Relaxed structures from a DFT study of interstitial H in a stack of monoclinic HfO2(010) between Pt(111) electrodes

They can include metastable forms and reference structures, such as a clean host or a free molecule. Learned potentials proposed many of the starting structures, and made any amorphous part.

A periodic cell (HHf56O112Pt80), relaxed in r2SCAN:
249
Lattice="10.9768 0 0 3.1423 9.7328 0 -0.1696 0.1661 30.4492" pbc="T T T"
Pt 10.303 2.296 0.049
Pt 10.573 7.223 0.05
Pt 6.66 9.635 0.009
Pt 9.346 9.6 0.038
Pt 7.565 2.173 0.061
Pt 9.071 4.779 0.059
Pt 5.156 7.123 0.098
Pt 3.809 9.644 0.108
Pt 12.007 9.556 0.081
Pt 2.358 7.163 0.191
Pt 2.199 3.913 2.231
Pt 4.942 3.863 2.236
Pt 0.743 1.508 2.313
Pt 3.486 1.465 2.255
Pt 7.705 3.867 2.32
Pt 10.444 3.912 2.336
Pt 3.715 6.295 2.308
Pt 6.46 6.297 2.274
Pt 5.168 8.798 2.305
Pt 6.188 1.44 2.37
Pt 8.964 1.455 2.43
Pt 9.186 6.322 2.373
Pt 11.922 6.349 2.409
Pt 7.916 8.747 2.365
Pt 13.395 8.77 2.436
Pt 10.643 8.777 2.46
Pt 3.574 3.028 4.505
Pt 5.065 5.457 4.532
Pt 2.111 0.603 4.601
Pt 4.845 0.59 4.64
Pt 6.328 3.014 4.575
Pt 11.82 3.049 4.603
Pt 2.333 5.47 4.594
Pt 7.814 5.481 4.588
Pt 3.791 7.901 4.644
Pt 6.522 7.898 4.57
Pt 7.615 0.614 4.744
Pt 10.358 0.62 4.688
Pt 9.083 3.058 4.663
Pt 10.558 5.485 4.691
Pt 9.294 7.916 4.666
Pt 12.053 7.917 4.728
Pt 4.934 2.162 6.835
Pt 3.686 4.632 6.781
Pt 6.484 4.636 6.772
Pt 5.179 7.06 6.83
Pt 2.215 2.157 6.865
Pt 11.914 4.628 6.908
Pt 7.968 7.034 6.88
Pt 6.617 9.415 6.906
Pt 3.872 9.463 6.936
Pt 7.745 2.228 6.957
Pt 10.458 2.193 6.967
Pt 9.194 4.619 6.975
Pt 2.45 7.055 7.019
Pt 10.672 7.08 6.985
Pt 9.364 9.486 6.996
Pt 12.133 9.496 7.051
Pt 5.108 3.866 8.966
Pt 3.562 1.219 9.133
Pt 6.315 1.489 9.132
Pt 2.384 3.804 9.061
Pt 6.514 6.205 9.093
Pt 0.777 1.233 9.163
Pt 3.795 6.281 9.247
Pt 7.905 3.949 9.348
Pt 12.064 6.185 9.318
Pt 7.901 8.458 9.269
Pt 10.66 8.488 9.301
Pt 10.615 3.818 9.41
Pt 5.173 8.585 9.376
Pt 9.127 1.461 9.482
Pt 9.361 6.176 9.529
Pt 13.422 8.628 9.495
H 7.746 0.52 9.696
O 6.308 1.833 11.117
O 2.445 3.674 11.082
O 3.576 0.93 11.153
O 0.883 1.238 11.198
O 4.365 6 11.216
O 7.538 4.388 11.414
O 7.769 8.003 11.415
O 10.303 8.861 11.406
Hf 11.553 3.096 11.746
Hf 6.344 6.165 11.815
Hf 12.356 8.808 11.941
Hf 5.329 0.291 11.986
Hf 7.914 2.556 12.224
Hf 9.571 7.005 12.224
Hf 5.235 9.682 12.236
Hf 3.498 4.649 12.473
O 11.676 7.144 12.732
O 9.947 2.485 12.835
O 5.489 4.8 13.071
O 3.062 9.026 13.175
O 8.543 0.463 13.322
O 5.447 7.761 13.263
O 3.778 0.132 13.394
O 1.467 4.109 13.366
O 7.776 6.47 13.397
O 6.209 1.616 13.469
O 10.067 5.43 13.467
O 1.416 1.355 13.618
O 3.848 3.009 13.624
O 9.248 8.591 13.635
O 3.001 6.09 13.75
O 7.759 3.527 13.948
Hf 10.395 1.068 14.338
Hf 11.945 5.857 14.397
Hf 7.284 8.246 14.512
Hf 5.706 3.401 14.551
Hf 3.854 7.588 14.799
Hf 7.008 0.29 14.932
Hf 2.305 2.7 14.929
Hf 8.578 5.119 14.92
O 12.775 7.48 15.419
O 11.195 2.561 15.515
O 6.524 4.982 15.613
O 8.189 9.744 15.694
O 8.893 0.836 15.873
O 5.739 8.104 15.9
O 3.416 9.37 15.908
O 1.842 4.49 15.984
O 10.482 5.68 15.953
O 8.128 6.905 16.033
O 6.543 2.023 16.079
O 4.21 3.242 16.067
O 2.617 1.286 16.35
O 10.485 8.581 16.342
O 8.884 3.783 16.444
O 4.138 6.229 16.353
Hf 10.911 3.888 17.04
Hf 12.487 8.756 16.979
Hf 4.637 1.424 17.09
Hf 6.181 6.322 17.065
Hf 8.09 2.24 17.514
Hf 3.369 4.671 17.481
Hf 9.667 7.088 17.49
Hf 4.925 9.511 17.46
O 10.114 2.347 18.143
O 11.708 7.21 18.104
O 5.377 4.816 18.183
O 6.937 9.645 18.177
O 1.472 4.077 18.507
O 7.734 6.515 18.539
O 3.038 8.945 18.469
O 8.516 0.42 18.568
O 6.162 1.644 18.578
O 3.814 2.86 18.63
O 10.098 5.301 18.61
O 5.371 7.73 18.59
O 1.476 1.131 18.952
O 7.738 3.574 18.994
O 3.042 6.008 18.987
O 9.34 8.434 18.984
Hf 10.426 0.989 19.619
Hf 11.994 5.88 19.626
Hf 7.296 8.303 19.648
Hf 5.71 3.45 19.656
Hf 6.982 0.255 20.073
Hf 2.282 2.659 20.066
Hf 8.554 5.12 20.088
Hf 3.844 7.546 20.062
O 11.239 2.517 20.728
O 12.78 7.435 20.72
O 8.103 9.84 20.748
O 6.53 4.973 20.765
O 8.884 0.817 21.085
O 4.189 3.259 21.124
O 10.459 5.717 21.115
O 5.762 8.118 21.103
O 1.82 4.466 21.167
O 8.107 6.904 21.221
O 3.413 9.344 21.171
O 6.522 2.031 21.254
O 8.899 3.727 21.522
O 4.173 6.196 21.544
O 2.639 1.307 21.556
O 10.426 8.657 21.602
Hf 10.889 3.886 22.195
Hf 6.19 6.342 22.234
Hf 12.47 8.781 22.223
Hf 4.647 1.462 22.256
Hf 3.347 4.649 22.631
Hf 8.07 2.212 22.689
Hf 9.654 7.129 22.682
Hf 4.95 9.52 22.654
O 10.098 2.364 23.329
O 5.339 4.837 23.358
O 11.677 7.247 23.351
O 7.015 9.645 23.361
O 3.8 2.87 23.723
O 1.439 4.067 23.7
O 10.074 5.299 23.707
O 7.743 6.596 23.738
O 5.382 7.726 23.726
O 3.033 8.918 23.669
O 8.501 0.428 23.764
O 6.172 1.62 23.851
O 7.678 3.667 24.007
O 1.512 1.121 24.143
O 2.983 6.011 24.102
O 9.418 8.392 24.334
Hf 10.434 0.987 24.785
Hf 5.68 3.457 24.795
Hf 11.961 5.843 24.775
Hf 7.355 8.366 24.869
Hf 8.514 5.159 25.161
Hf 3.887 7.481 25.18
Hf 2.309 2.685 25.277
Hf 7.047 0.236 25.441
O 6.559 4.96 25.87
O 11.283 2.426 25.959
O 12.861 7.186 26.138
O 8.176 9.826 26.055
O 8.931 0.711 26.204
O 4.205 3.127 26.209
O 10.356 5.681 26.178
O 5.757 8.12 26.187
O 3.421 9.214 26.235
O 8.916 3.55 26.322
O 1.748 4.422 26.365
O 4.248 6.036 26.633
O 8.083 6.893 26.593
O 6.559 2.021 26.718
O 2.605 1.34 26.774
O 10.594 8.527 27.073
Hf 10.698 3.795 27.323
Hf 6.197 6.304 27.415
Hf 4.565 1.525 27.459
Hf 12.667 8.953 27.469
Hf 4.991 9.431 27.737
Hf 2.618 5.642 27.798
Hf 9.789 6.829 27.912
Hf 7.766 3.173 27.988
O 6.314 4.567 28.4
O 8.94 4.961 28.377
O 11.494 5.439 28.377
O 6.898 9.624 28.449
O 9.7 2.482 28.488
O 5.038 7.534 28.549
O 2.206 7.39 28.622
O 3.223 9.867 28.565
Pt 4.701 2.388 30.117
Pt 3.398 4.787 30.19
Pt 1.966 2.467 30.319
Pt 6.079 4.749 30.443
Pt 11.694 4.911 30.444
Pt 7.732 7.345 30.383

A periodic cell (HHf56O112Pt80), relaxed in r2SCAN:
249
Lattice="10.9768 0 0 3.1423 9.7328 0 -0.1696 0.1661 30.4492" pbc="T T T"
Pt 10.302 2.292 0.05
Pt 6.66 9.632 0.009
Pt 9.345 9.595 0.043
Pt 7.563 2.166 0.064
Pt 9.069 4.777 0.06
Pt 5.157 7.117 0.097
Pt 10.572 7.218 0.051
Pt 12.006 9.549 0.082
Pt 3.809 9.64 0.109
Pt 2.359 7.157 0.189
Pt 4.941 3.839 2.235
Pt 2.2 3.887 2.229
Pt 3.484 1.442 2.256
Pt 0.741 1.486 2.313
Pt 7.703 3.845 2.325
Pt 10.444 3.89 2.336
Pt 3.718 6.27 2.301
Pt 6.461 6.278 2.272
Pt 5.167 8.777 2.305
Pt 6.188 1.419 2.378
Pt 8.961 1.43 2.431
Pt 9.185 6.301 2.371
Pt 11.923 6.324 2.404
Pt 7.917 8.727 2.371
Pt 13.396 8.744 2.431
Pt 10.643 8.753 2.462
Pt 3.577 2.998 4.505
Pt 5.068 5.428 4.53
Pt 2.106 0.574 4.604
Pt 4.843 0.56 4.646
Pt 6.33 2.987 4.583
Pt 11.822 3.018 4.597
Pt 2.341 5.437 4.586
Pt 7.814 5.455 4.588
Pt 3.793 7.867 4.638
Pt 6.522 7.872 4.57
Pt 10.346 0.571 4.681
Pt 9.076 3.029 4.659
Pt 10.559 5.452 4.685
Pt 9.297 7.888 4.673
Pt 12.05 7.877 4.722
Pt 7.611 0.587 4.757
Pt 4.937 2.134 6.835
Pt 3.694 4.599 6.784
Pt 6.489 4.607 6.777
Pt 5.182 7.029 6.828
Pt 2.216 2.137 6.87
Pt 10.454 2.165 6.909
Pt 11.925 4.608 6.901
Pt 7.966 7.013 6.878
Pt 3.867 9.433 6.932
Pt 6.612 9.395 6.908
Pt 7.744 2.202 6.989
Pt 9.198 4.599 6.979
Pt 2.453 7.024 7.006
Pt 10.666 7.046 6.993
Pt 9.358 9.461 7.004
Pt 12.118 9.449 7.056
H 10.201 2.319 8.752
Pt 5.13 3.82 8.964
Pt 3.523 1.227 9.134
Pt 6.305 1.393 9.146
Pt 2.382 3.812 9.068
Pt 6.54 6.197 9.087
Pt 0.751 1.177 9.18
Pt 3.815 6.252 9.231
Pt 12.057 6.233 9.31
Pt 7.906 8.486 9.273
Pt 10.69 8.632 9.329
Pt 7.912 3.915 9.359
Pt 5.177 8.566 9.367
Pt 10.628 3.91 9.473
Pt 9.36 6.235 9.516
Pt 13.44 8.584 9.506
Pt 8.958 1.271 9.557
O 6.313 1.82 11.107
O 2.452 3.673 11.089
O 3.557 0.935 11.156
O 0.858 1.23 11.206
O 4.377 5.992 11.203
O 7.531 4.386 11.41
O 7.759 8.012 11.417
O 10.291 8.874 11.399
Hf 11.569 3.092 11.777
Hf 6.349 6.169 11.81
Hf 12.348 8.844 11.937
Hf 5.314 0.299 11.986
Hf 7.907 2.549 12.219
Hf 9.57 7.014 12.219
Hf 5.222 9.69 12.247
Hf 3.499 4.663 12.475
O 11.663 7.177 12.74
O 9.939 2.492 12.838
O 5.487 4.817 13.077
O 3.059 9.048 13.178
O 8.533 0.476 13.335
O 5.441 7.77 13.265
O 3.765 0.145 13.401
O 1.47 4.127 13.375
O 7.775 6.478 13.395
O 6.2 1.628 13.465
O 10.067 5.441 13.465
O 1.409 1.391 13.605
O 3.847 3.025 13.626
O 9.241 8.607 13.627
O 2.995 6.113 13.739
O 7.756 3.536 13.946
Hf 10.39 1.083 14.345
Hf 11.941 5.879 14.394
Hf 5.707 3.413 14.55
Hf 7.281 8.255 14.511
Hf 3.852 7.6 14.8
Hf 7.003 0.302 14.932
Hf 2.306 2.717 14.934
Hf 8.576 5.126 14.916
O 12.776 7.492 15.424
O 11.196 2.573 15.519
O 6.525 4.991 15.616
O 8.186 9.753 15.694
O 8.89 0.848 15.878
O 5.737 8.116 15.902
O 3.415 9.384 15.908
O 1.842 4.505 15.987
O 10.481 5.692 15.952
O 8.126 6.916 16.031
O 6.54 2.033 16.079
O 4.209 3.254 16.068
O 2.616 1.297 16.348
O 4.138 6.239 16.35
O 10.484 8.591 16.339
O 8.884 3.793 16.444
Hf 10.91 3.902 17.04
Hf 12.485 8.769 16.982
Hf 4.635 1.435 17.089
Hf 6.18 6.334 17.064
Hf 8.088 2.252 17.514
Hf 3.368 4.683 17.482
Hf 9.664 7.099 17.488
Hf 4.924 9.523 17.46
O 10.112 2.36 18.146
O 11.705 7.223 18.105
O 5.375 4.829 18.185
O 6.935 9.658 18.178
O 1.47 4.089 18.509
O 7.733 6.527 18.539
O 3.036 8.957 18.469
O 8.515 0.432 18.569
O 6.16 1.655 18.578
O 3.812 2.871 18.63
O 10.096 5.313 18.61
O 5.369 7.741 18.59
O 1.474 1.144 18.951
O 7.736 3.586 18.994
O 3.039 6.022 18.986
O 9.338 8.447 18.983
Hf 10.425 1.001 19.62
Hf 11.992 5.891 19.627
Hf 7.295 8.314 19.647
Hf 5.708 3.461 19.655
Hf 6.98 0.265 20.073
Hf 2.281 2.67 20.066
Hf 8.553 5.131 20.089
Hf 3.843 7.558 20.062
O 4.959 0.117 20.749
O 11.238 2.528 20.729
O 12.778 7.446 20.721
O 6.529 4.983 20.765
O 8.882 0.827 21.086
O 4.187 3.269 21.124
O 10.457 5.727 21.115
O 5.761 8.129 21.103
O 1.818 4.477 21.168
O 8.105 6.915 21.221
O 3.411 9.355 21.171
O 6.52 2.042 21.254
O 8.898 3.737 21.522
O 4.171 6.207 21.544
O 2.638 1.317 21.556
O 10.424 8.667 21.602
Hf 10.888 3.896 22.196
Hf 6.188 6.352 22.234
Hf 12.468 8.791 22.223
Hf 4.646 1.472 22.256
Hf 3.345 4.659 22.631
Hf 8.069 2.222 22.69
Hf 9.653 7.138 22.683
Hf 4.948 9.53 22.653
O 10.096 2.373 23.33
O 5.338 4.847 23.358
O 11.675 7.256 23.351
O 7.014 9.655 23.362
O 3.798 2.879 23.723
O 1.437 4.076 23.7
O 10.073 5.308 23.708
O 7.741 6.604 23.738
O 5.38 7.736 23.726
O 3.032 8.926 23.669
O 8.499 0.437 23.764
O 6.17 1.629 23.852
O 7.677 3.675 24.008
O 1.51 1.13 24.143
O 2.981 6.02 24.101
O 9.416 8.4 24.334
Hf 10.433 0.994 24.786
Hf 5.678 3.466 24.794
Hf 11.96 5.851 24.776
Hf 7.353 8.374 24.869
Hf 8.513 5.166 25.163
Hf 3.885 7.489 25.18
Hf 2.308 2.692 25.277
Hf 7.046 0.244 25.442
O 6.556 4.97 25.868
O 11.282 2.433 25.96
O 12.859 7.194 26.136
O 8.175 9.833 26.055
O 8.93 0.716 26.204
O 4.204 3.133 26.209
O 10.355 5.687 26.18
O 5.757 8.126 26.187
O 3.421 9.222 26.235
O 8.912 3.557 26.325
O 1.747 4.429 26.364
O 4.246 6.043 26.633
O 8.083 6.898 26.596
O 6.558 2.026 26.721
O 2.604 1.346 26.775
O 10.593 8.533 27.075
Hf 10.696 3.799 27.324
Hf 6.196 6.309 27.416
Hf 4.564 1.53 27.46
Hf 12.667 8.957 27.468
Hf 4.992 9.436 27.737
Hf 2.618 5.644 27.798
Hf 9.79 6.834 27.913
Hf 7.766 3.175 27.992
O 6.315 4.571 28.4
O 8.941 4.963 28.382
O 11.494 5.441 28.377
O 6.899 9.626 28.447
O 9.699 2.482 28.488
O 5.037 7.538 28.549
O 2.204 7.392 28.62
O 3.223 9.867 28.567
Pt 4.701 2.384 30.119
Pt 3.396 4.78 30.187
Pt 1.965 2.463 30.314
Pt 6.079 4.743 30.445
Pt 11.691 4.906 30.446
Pt 7.731 7.342 30.385
